Relaxed surfaces of Y2Sc2O (P4/mmm)

Miller indices refer to the conventional cell with roughly a = 5.1 Å, c = 4.3 Å. A slab's termination, or an adsorbate's site, needn't be the most stable one. Unless it was free, the lattice is the bulk crystal's, which may come from another functional.

A (100) slab (2 O, 4 Sc and 4 Y atoms), relaxed in RPBE with the first 5 atoms held:
10
Lattice="4.2767 0 0 0 5.1485 0 0 0 23.0228" pbc="T T F"
Sc 0 2.574 6.377
Y 2.138 0 6.589
Sc 0 0 8.974
O 2.138 0 8.974
Y 2.138 2.574 8.974
Y 2.138 0 11.558
Sc 0 2.574 11.588
Y 2.138 2.574 14.039
Sc 0 0 14.146
O 2.138 0 14.181

A (100) slab with N added as an adsorbate (1 N, 4 O, 8 Sc and 8 Y atoms), relaxed in RPBE with the first 10 atoms held:
21
Lattice="4.2767 5.1485 0 -4.2767 5.1485 0 0 0 23.0228" pbc="T T F"
Sc 0 0 6.399
O -2.138 5.149 6.363
Sc 0 5.149 6.399
O 2.138 5.149 6.363
Y -2.138 2.574 6.512
Y 2.138 2.574 6.512
Sc 0 2.574 8.974
Y -2.138 5.149 8.974
Y 2.138 5.149 8.974
Sc 0 7.723 8.974
Sc 0 0 11.559
Y -2.138 2.574 11.635
O -2.138 5.128 11.636
Sc 0 5.149 11.559
O 2.138 5.169 11.636
Y 2.138 2.574 11.658
Y -2.138 5.034 13.989
Y 2.138 5.263 13.989
N -2.138 2.574 14.119
Sc -0.071 2.574 14.262
Sc 0.071 7.723 14.262

A (100) slab with N added as an adsorbate (1 N, 4 O, 8 Sc and 8 Y atoms), relaxed in RPBE with the first 10 atoms held:
21
Lattice="4.2767 5.1485 0 -4.2767 5.1485 0 0 0 23.0228" pbc="T T F"
Sc 0 0 6.399
O -2.138 5.149 6.363
Sc 0 5.149 6.399
O 2.138 5.149 6.363
Y -2.138 2.574 6.512
Y 2.138 2.574 6.512
Sc 0 2.574 8.974
Y -2.138 5.149 8.974
Y 2.138 5.149 8.974
Sc 0 7.723 8.974
Sc 0 0.024 11.402
O -2.186 5.151 11.617
O 2.187 5.151 11.616
Y -2.115 7.724 11.575
Y 2.115 7.724 11.575
Sc 0 5.13 11.784
Y -2.383 5.136 13.986
Y 2.383 5.135 13.986
Sc -0.001 3.017 14.208
N 0 5.138 14.174
Sc 0 7.249 14.231

A (100) slab with H added as an adsorbate (1 H, 4 O, 8 Sc and 8 Y atoms), relaxed in RPBE with the first 10 atoms held:
21
Lattice="4.2767 5.1485 0 -4.2767 5.1485 0 0 0 23.0228" pbc="T T F"
Sc 0 0 6.399
O -2.138 5.149 6.363
Sc 0 5.149 6.399
O 2.138 5.149 6.363
Y -2.138 2.574 6.512
Y 2.138 2.574 6.512
Sc 0 2.574 8.974
Y -2.138 5.149 8.974
Y 2.138 5.149 8.974
Sc 0 7.723 8.974
Sc 0 5.26 11.432
Y -2.024 2.561 11.627
Y 2.024 2.561 11.627
O -2.12 5.162 11.609
O 2.12 5.162 11.609
Sc 0 10.186 11.704
Y -1.828 5.073 14.016
Y 1.828 5.073 14.016
Sc 0 7.9 14.127
Sc 0 2.369 14.337
H 0 4.245 15.23

A (100) slab with H added as an adsorbate (1 H, 4 O, 8 Sc and 8 Y atoms), relaxed in RPBE with the first 10 atoms held:
21
Lattice="4.2767 5.1485 0 -4.2767 5.1485 0 0 0 23.0228" pbc="T T F"
Sc 0 0 6.399
O -2.138 5.149 6.363
Sc 0 5.149 6.399
O 2.138 5.149 6.363
Y -2.138 2.574 6.512
Y 2.138 2.574 6.512
Sc 0 2.574 8.974
Y -2.138 5.149 8.974
Y 2.138 5.149 8.974
Sc 0 7.723 8.974
Y -2.019 2.568 11.627
Y 2.024 2.569 11.551
O 2.143 5.055 11.615
Sc 0.005 5.245 11.572
O -2.134 5.26 11.617
Sc 0.006 10.18 11.565
Y 2.125 4.914 13.986
Y -2.167 5.328 14.015
Sc 0.441 7.747 14.285
Sc -0.477 2.606 14.387
H -2.178 3.502 15.326

A (100) slab with H added as an adsorbate (1 H, 4 O, 8 Sc and 8 Y atoms), relaxed in RPBE with the first 10 atoms held:
21
Lattice="4.2767 5.1485 0 -4.2767 5.1485 0 0 0 23.0228" pbc="T T F"
Sc 0 2.574 6.377
Sc 0 7.723 6.377
Y -2.138 5.149 6.589
Y 2.138 5.149 6.589
Sc 0 0 8.974
Y -2.138 2.574 8.974
Y 2.138 2.574 8.974
O -2.138 5.149 8.974
Sc 0 5.149 8.974
O 2.138 5.149 8.974
Sc 0 2.626 11.494
Y -2.212 5.15 11.57
Y 2.212 5.149 11.57
Sc 0.001 7.646 11.661
Sc 0 5.29 14.035
Y -1.891 2.546 14.119
Y 1.892 2.546 14.12
O -2.143 5.059 14.194
O 2.144 5.057 14.194
Sc 0.001 10.124 14.233
H 0 1.698 15.17

A (100) slab with OH added as an adsorbate (1 H, 5 O, 8 Sc and 8 Y atoms), relaxed in RPBE with the first 10 atoms held:
22
Lattice="4.2767 5.1485 0 -4.2767 5.1485 0 0 0 23.0228" pbc="T T F"
Sc 0 0 6.399
O -2.138 5.149 6.363
Sc 0 5.149 6.399
O 2.138 5.149 6.363
Y -2.138 2.574 6.512
Y 2.138 2.574 6.512
Sc 0 2.574 8.974
Y -2.138 5.149 8.974
Y 2.138 5.149 8.974
Sc 0 7.723 8.974
Sc 0 5.311 11.441
Y -1.975 2.561 11.639
Y 1.975 2.561 11.639
O -2.122 5.163 11.607
O 2.122 5.163 11.607
Sc 0 10.14 11.671
Y -1.845 5.057 14.002
Y 1.845 5.056 14.002
Sc 0 7.911 14.076
Sc 0 2.28 14.412
O -0.001 4.168 15.397
H -0.002 4.248 16.369

A (100) slab with OH added as an adsorbate (1 H, 5 O, 8 Sc and 8 Y atoms), relaxed in RPBE with the first 10 atoms held:
22
Lattice="4.2767 5.1485 0 -4.2767 5.1485 0 0 0 23.0228" pbc="T T F"
Sc 0 0 6.399
O -2.138 5.149 6.363
Sc 0 5.149 6.399
O 2.138 5.149 6.363
Y -2.138 2.574 6.512
Y 2.138 2.574 6.512
Sc 0 2.574 8.974
Y -2.138 5.149 8.974
Y 2.138 5.149 8.974
Sc 0 7.723 8.974
Y 2.038 2.567 11.505
O 2.148 5.058 11.616
Sc -0.002 5.232 11.596
O -2.136 5.27 11.641
Sc 0.018 10.175 11.553
Y -2.021 2.545 11.671
Y 2.162 4.873 13.96
Y -2.189 5.363 14.026
Sc 0.402 7.729 14.327
Sc -0.442 2.619 14.432
O -2.179 3.428 15.523
H -2.216 3.581 16.486

A (100) slab (4 O, 8 Sc and 8 Y atoms), relaxed in RPBE with the first 10 atoms held:
20
Lattice="4.2767 5.1485 0 -4.2767 5.1485 0 0 0 23.0228" pbc="T T F"
Sc 0 0 6.399
O -2.138 5.149 6.363
Sc 0 5.149 6.399
O 2.138 5.149 6.363
Y -2.138 2.574 6.512
Y 2.138 2.574 6.512
Sc 0 2.574 8.974
Y -2.138 5.149 8.974
Y 2.138 5.149 8.974
Sc 0 7.723 8.974
Sc 0 0.003 11.557
O -2.138 5.149 11.558
Sc 0 5.146 11.559
O 2.138 5.149 11.557
Y -2.135 7.723 11.597
Y 2.136 7.723 11.597
Y -2.14 5.149 13.956
Y 2.14 5.148 13.957
Sc 0 2.576 14.17
Sc 0 7.722 14.175
